Relaxed structures from a DFT study of these cases:
- the reaction Zn(acac)* + Cl* + Hacac(g) → Zn(acac)2* + HCl(g) at a top Zn atom (originally bonded to 4 Cl) on δ-ZnCl2(100)
- the reaction Zn(acac)2* → Zn vacancy + Zn(acac)2(g) at a top Zn atom (originally bonded to 4 Cl) on δ-ZnCl2(100)
- the reaction Zn* + 2 Cl* → Zn vacancy + ZnCl2(g) at a top Zn atom (originally bonded to 4 Cl) on δ-ZnCl2(100)
- the reaction Zn* + 2 Cl* + 2 Hacac(g) → Zn vacancy + Zn(acac)2(g) + 2 HCl(g) at a top Zn atom (originally bonded to 4 Cl) on δ-ZnCl2(100)
- the vacancy left by removing a top Zn atom (originally bonded to 4 Cl) and 2 Cl on δ-ZnCl2(100)
- the etch reaction ZnCl2(s) + 2 Hacac(g) → Zn(acac)2(g) + 2 HCl(g) of bulk ZnCl2 (Pna21)
- a top Zn atom (originally bonded to 4 Cl) carrying 1 acac (the surface has 1 Cl fewer) on δ-ZnCl2(100)
- a top Zn atom (originally bonded to 4 Cl) carrying 2 acac (the surface has 2 Cl fewer) on δ-ZnCl2(100)

They can include metastable forms and reference structures, such as a clean host or a free molecule. Learned potentials proposed many of the starting structures, and made any amorphous part.

A slab (C10Cl46H14O4Zn24), relaxed in r2SCAN+rVV10 with the first 25 atoms held:
98
Lattice="14.2558 0 0 6.3256 12.7756 0 0 0 30" pbc="T T F"
Cl 6.195 4.799 6
Cl 2.006 2.344 6.452
Cl 12.91 4.214 7.251
Cl 17.442 6.959 7.283
Cl 15.6 10.086 7.442
Zn 5.166 5.854 7.519
Cl 10.482 6.869 7.508
Cl 8.412 10.094 7.647
Cl 7.174 0.684 7.755
Zn 14.795 3.113 7.762
Cl 14.066 0.387 8.644
Zn 17.054 8.763 8.643
Zn 15.07 12.024 8.582
Zn 12.102 5.801 8.713
Zn 9.831 8.683 8.748
Cl 10.554 0.621 8.873
Cl 4.771 3.65 9.021
Cl 8.427 3.988 9.052
Cl 6.236 7.026 9.148
Cl 18.858 10.069 9.106
Zn 7.963 11.846 9.054
Zn 6.776 2.445 9.185
Cl 13.71 7.322 9.242
Cl 11.514 10.148 9.256
Cl 3.399 0.429 9.473
Zn 18.574 12.207 9.764
Cl 15.346 3.525 9.912
Zn 3.101 2.533 10.209
Zn 7.915 5.894 10.177
Zn 13.251 9.261 10.389
Cl 11.491 4.506 10.492
Cl 16.57 7.706 10.626
Cl 14.703 11.054 10.589
Cl 9.355 7.582 10.681
Cl 7.532 10.751 11.011
Cl 6.304 1.276 11.088
Cl 18.786 12.626 11.999
Cl 7.154 5.168 12.205
Cl 5.437 8.358 12.211
Cl 14.529 5.663 12.333
Cl 9.373 2.105 12.412
Cl 3.564 3.027 12.398
Zn 12.382 4.994 12.515
Zn 17.474 8.208 12.633
Cl 13.34 9.047 12.654
Cl 10.765 11.717 12.837
Zn 8.593 11.229 12.992
Zn 7.284 1.46 13.133
Cl 10.98 6.465 13.532
Cl 16.491 10.05 13.5
Cl 1.184 0.305 13.792
Cl 12.645 3.124 13.779
Cl 8.602 9.108 13.872
Zn 18.147 11.527 13.895
Zn 2.784 1.879 14.175
Cl 17.438 6.57 14.228
Zn 6.459 8.5 14.199
Zn 10.579 2.346 14.291
Cl 13.66 12.338 14.287
Zn 7.661 4.801 14.395
Zn 15.399 5.564 14.417
Zn 12.373 8.039 14.402
Cl 6.352 2.957 14.61
Zn 11.396 11.834 15.099
Cl 5.424 10.342 15.163
Cl 11.013 0.365 15.336
O 4.084 1.071 15.403
Cl 15.828 3.535 15.357
Cl 9.536 4.036 15.484
Cl 6.756 6.621 15.501
O 11.72 9.458 15.568
Cl 13.967 6.873 15.657
O 9.526 11.311 15.774
H 9.794 7.743 16.193
H 11.318 6.98 16.637
C 3.741 1.227 16.668
H 4.08 3.34 16.715
C 11.296 9.125 16.754
C 9.003 11.782 16.815
C 10.632 7.792 16.895
O 12.217 11.95 16.895
H 7.991 9.93 17.143
C 2.998 0.287 17.345
C 4.235 2.461 17.342
H 7.012 11.379 17.45
H 5.317 2.35 17.468
C 8.007 10.938 17.551
H 10.265 7.621 17.905
C 11.439 9.933 17.871
C 11.988 11.234 17.904
H 2.654 0.526 18.342
H 3.77 2.611 18.314
H 8.243 10.908 18.617
H 11.143 9.502 18.818
C 12.312 11.852 19.234
H 13.339 12.219 19.206
H 11.667 12.722 19.384
H 12.191 11.162 20.065

A slab (C10Cl46H14O4Zn24), relaxed in r2SCAN+rVV10 with the first 25 atoms held:
98
Lattice="14.2558 0 0 6.3256 12.7756 0 0 0 30" pbc="T T F"
Cl 6.195 4.799 6
Cl 2.006 2.344 6.452
Cl 12.91 4.214 7.251
Cl 17.442 6.959 7.283
Cl 15.6 10.086 7.442
Zn 5.166 5.854 7.519
Cl 10.482 6.869 7.508
Cl 8.412 10.094 7.647
Cl 7.174 0.684 7.755
Zn 14.795 3.113 7.762
Cl 14.066 0.387 8.644
Zn 17.054 8.763 8.643
Zn 15.07 12.024 8.582
Zn 12.102 5.801 8.713
Zn 9.831 8.683 8.748
Cl 10.554 0.621 8.873
Cl 4.771 3.65 9.021
Cl 8.427 3.988 9.052
Cl 6.236 7.026 9.148
Cl 18.858 10.069 9.106
Zn 7.963 11.846 9.054
Zn 6.776 2.445 9.185
Cl 13.71 7.322 9.242
Cl 11.514 10.148 9.256
Cl 3.399 0.429 9.473
Zn 18.576 12.207 9.767
Cl 15.335 3.506 9.916
Zn 3.094 2.539 10.196
Zn 7.933 5.907 10.164
Cl 11.552 4.413 10.43
Zn 13.195 9.22 10.473
Cl 16.589 7.718 10.64
Cl 14.663 11.024 10.595
Cl 9.342 7.613 10.678
Cl 7.48 10.753 10.995
Cl 6.341 1.299 11.114
Cl 18.799 12.617 12.008
Cl 7.233 5.219 12.226
Cl 14.577 5.638 12.316
Cl 5.444 8.378 12.264
Cl 9.398 2.148 12.439
Cl 3.592 3.063 12.371
Zn 12.432 4.958 12.454
Cl 10.791 11.695 12.563
Zn 17.469 8.211 12.66
Cl 13.127 8.945 12.72
Zn 8.609 11.257 12.9
Zn 7.269 1.687 13.139
Cl 10.93 6.351 13.341
Cl 16.471 10.061 13.518
Cl 12.706 3.085 13.741
Cl 1.291 0.295 13.849
Cl 8.644 9.218 13.92
Zn 18.138 11.532 13.905
Zn 2.817 1.971 14.183
Zn 6.502 8.576 14.231
Zn 10.639 2.392 14.306
Cl 17.417 6.596 14.269
Zn 7.827 4.945 14.413
Zn 15.364 5.593 14.431
Cl 13.65 12.57 14.421
Cl 6.387 3.157 14.62
Zn 12.11 7.945 14.617
Zn 11.603 11.602 14.683
Cl 5.43 10.391 15.202
Cl 10.983 0.375 15.336
O 4.179 1.144 15.31
Cl 15.845 3.551 15.372
Cl 9.607 4.043 15.545
Cl 6.847 6.71 15.533
O 12.318 9.818 15.512
Cl 13.895 6.766 15.69
O 10.015 11.256 15.747
O 10.746 7.587 16.023
C 4.045 1.238 16.601
H 4.038 3.381 16.665
C 12.423 9.837 16.815
C 9.579 11.695 16.848
H 14.199 11.009 16.902
C 10.922 7.911 17.226
H 7.603 11.065 17.22
H 12.729 11.915 17.216
C 4.4 2.537 17.251
H 5.491 2.613 17.27
H 8.795 9.77 17.339
C 3.588 0.183 17.378
C 13.227 10.956 17.397
C 8.609 10.816 17.576
C 11.812 8.926 17.653
H 9.102 7.029 17.873
C 10.121 7.153 18.242
H 4.021 2.601 18.268
H 10.548 6.15 18.334
H 3.358 0.379 18.416
H 13.359 10.841 18.47
H 11.96 9.051 18.717
H 8.631 10.983 18.652
H 10.119 7.628 19.221

A slab (C10Cl46H14O4Zn24), relaxed in r2SCAN+rVV10 with the first 25 atoms held:
98
Lattice="14.2558 0 0 6.3256 12.7756 0 0 0 30" pbc="T T F"
Cl 6.195 4.799 6
Cl 2.006 2.344 6.452
Cl 12.91 4.214 7.251
Cl 17.442 6.959 7.283
Cl 15.6 10.086 7.442
Zn 5.166 5.854 7.519
Cl 10.482 6.869 7.508
Cl 8.412 10.094 7.647
Cl 7.174 0.684 7.755
Zn 14.795 3.113 7.762
Cl 14.066 0.387 8.644
Zn 17.054 8.763 8.643
Zn 15.07 12.024 8.582
Zn 12.102 5.801 8.713
Zn 9.831 8.683 8.748
Cl 10.554 0.621 8.873
Cl 4.771 3.65 9.021
Cl 8.427 3.988 9.052
Cl 6.236 7.026 9.148
Cl 18.858 10.069 9.106
Zn 7.963 11.846 9.054
Zn 6.776 2.445 9.185
Cl 13.71 7.322 9.242
Cl 11.514 10.148 9.256
Cl 3.399 0.429 9.473
Zn 18.566 12.202 9.751
Cl 15.269 3.484 9.907
Zn 3.072 2.558 10.13
Zn 7.886 5.873 10.211
Zn 13.242 9.238 10.434
Cl 11.503 4.557 10.53
Cl 16.667 7.643 10.615
Cl 14.699 11.025 10.584
Cl 9.312 7.584 10.7
Cl 6.238 1.298 11.087
Cl 7.657 10.83 11.081
Cl 18.676 12.606 11.979
Cl 7.008 5.072 12.167
Cl 5.612 8.436 12.243
Cl 3.407 3.331 12.251
Cl 9.3 2.166 12.369
Cl 14.615 5.594 12.353
Zn 12.426 5.045 12.55
Zn 17.638 8.159 12.587
Cl 13.352 8.948 12.7
Zn 7.237 1.431 13.141
Zn 8.448 11.609 13.062
Cl 3.975 0.095 13.442
Cl 16.562 9.955 13.44
Cl 11.071 6.511 13.606
Cl 0.746 0.503 13.843
Zn 2.562 1.91 13.793
Cl 12.629 3.155 13.803
Zn 18.118 11.512 13.92
Cl 13.855 12.14 13.916
Zn 10.548 2.364 14.221
Cl 3.335 6.498 14.159
Zn 6.601 8.672 14.249
Cl 8.68 9.616 14.153
Zn 7.535 4.721 14.357
Zn 15.588 5.416 14.387
Cl 6.234 2.836 14.637
Zn 12.646 7.899 14.6
Cl 10.969 0.393 15.285
Cl 5.37 10.362 15.255
Cl 1.942 3.445 15.396
Cl 9.434 4.001 15.429
Cl 6.927 6.705 15.406
Cl 14.062 6.48 15.726
O 11.888 9.275 15.714
H 16.634 8.441 16.004
Zn 13.19 11.272 16.003
H 10.082 7.221 16.106
O 14.48 9.848 16.264
O 11.407 11.982 16.263
H 8.585 12.423 16.543
C 10.979 9.081 16.624
C 10.45 11.49 16.918
C 10.613 7.669 16.951
C 16.441 8.786 17.02
C 15.535 9.98 16.981
H 11.514 7.074 17.122
C 10.308 10.121 17.241
C 9.358 12.438 17.32
O 14.018 12.513 17.286
H 3.423 0.676 17.395
H 15.934 7.971 17.541
H 17.384 9 17.519
C 15.888 11.113 17.718
H 9.972 7.608 17.827
C 15.146 12.301 17.824
H 9.511 9.852 17.921
H 9.451 1.543 17.991
H 16.831 11.075 18.245
H 8.882 12.14 18.254
C 9.373 0.664 18.634
H 10.345 0.441 19.066
H 8.666 0.914 19.427
